Relaxed crystal structures

Mg7NiO8 (P4/mmm), relaxed in HSE06:
{"group": "P4/mmm", "cell": {"a": 4.197, "c": 8.391}, "sites": [["Mg", "1a", 0, 0, 0], ["Mg", "1b", 0, 0, 0.5], ["Mg", "1c", 0.5, 0.5, 0], ["Mg", "4i", 0, 0.5, 0.2515], ["Ni", "1d", 0.5, 0.5, 0.5], ["O", "2e", 0, 0.5, 0.5], ["O", "2f", 0, 0.5, 0], ["O", "2g", 0, 0, 0.2508], ["O", "2h", 0.5, 0.5, 0.2499]]}

LiMg6CrO8 (P4/mmm), relaxed in HSE06:
{"group": "P4/mmm", "cell": {"a": 4.135, "c": 8.446}, "sites": [["Li", "1a", 0, 0, 0], ["Mg", "1b", 0, 0, 0.5], ["Mg", "1d", 0.5, 0.5, 0.5], ["Mg", "4i", 0, 0.5, 0.246], ["Cr", "1c", 0.5, 0.5, 0], ["O", "2e", 0, 0.5, 0.5], ["O", "2f", 0, 0.5, 0], ["O", "2g", 0, 0, 0.2569], ["O", "2h", 0.5, 0.5, 0.2373]]}

LiMg6CrO8 (Fm-3m), relaxed in HSE06:
{"group": "Fm-3m", "cell": {"a": 8.362}, "sites": [["Cr", "4a", 0, 0, 0], ["Li", "4b", 0.5, 0.5, 0.5], ["Mg", "24d", 0, 0.25, 0.25], ["O", "8c", 0.25, 0.25, 0.25], ["O", "24e", 0.24, 0, 0]]}

Mg5VO6 (C2/m), relaxed in HSE06:
{"group": "C2/m", "cell": {"a": 9.92, "b": 2.97, "c": 8.456, "beta": 115.18}, "sites": [["V", "2a", 0, 0, 0], ["Mg", "2c", 0, 0, 0.5], ["Mg", "4i", 0.3349, 0, 0.1677], ["Mg", "4i", 0.332, 0, 0.6657], ["O", "4i", 0.0013, 0, 0.2539], ["O", "4i", 0.3335, 0, 0.4169], ["O", "4i", 0.3269, 0, 0.9131]]}

Mg6ZnMnO8 (P4/mmm), relaxed in HSE06:
{"group": "P4/mmm", "cell": {"a": 4.249, "c": 8.488}, "sites": [["Mg", "1a", 0, 0, 0], ["Mg", "1b", 0, 0, 0.5], ["Mg", "4i", 0, 0.5, 0.2475], ["Zn", "1c", 0.5, 0.5, 0], ["Mn", "1d", 0.5, 0.5, 0.5], ["O", "2e", 0, 0.5, 0.5], ["O", "2f", 0, 0.5, 0], ["O", "2g", 0, 0, 0.25], ["O", "2h", 0.5, 0.5, 0.245]]}
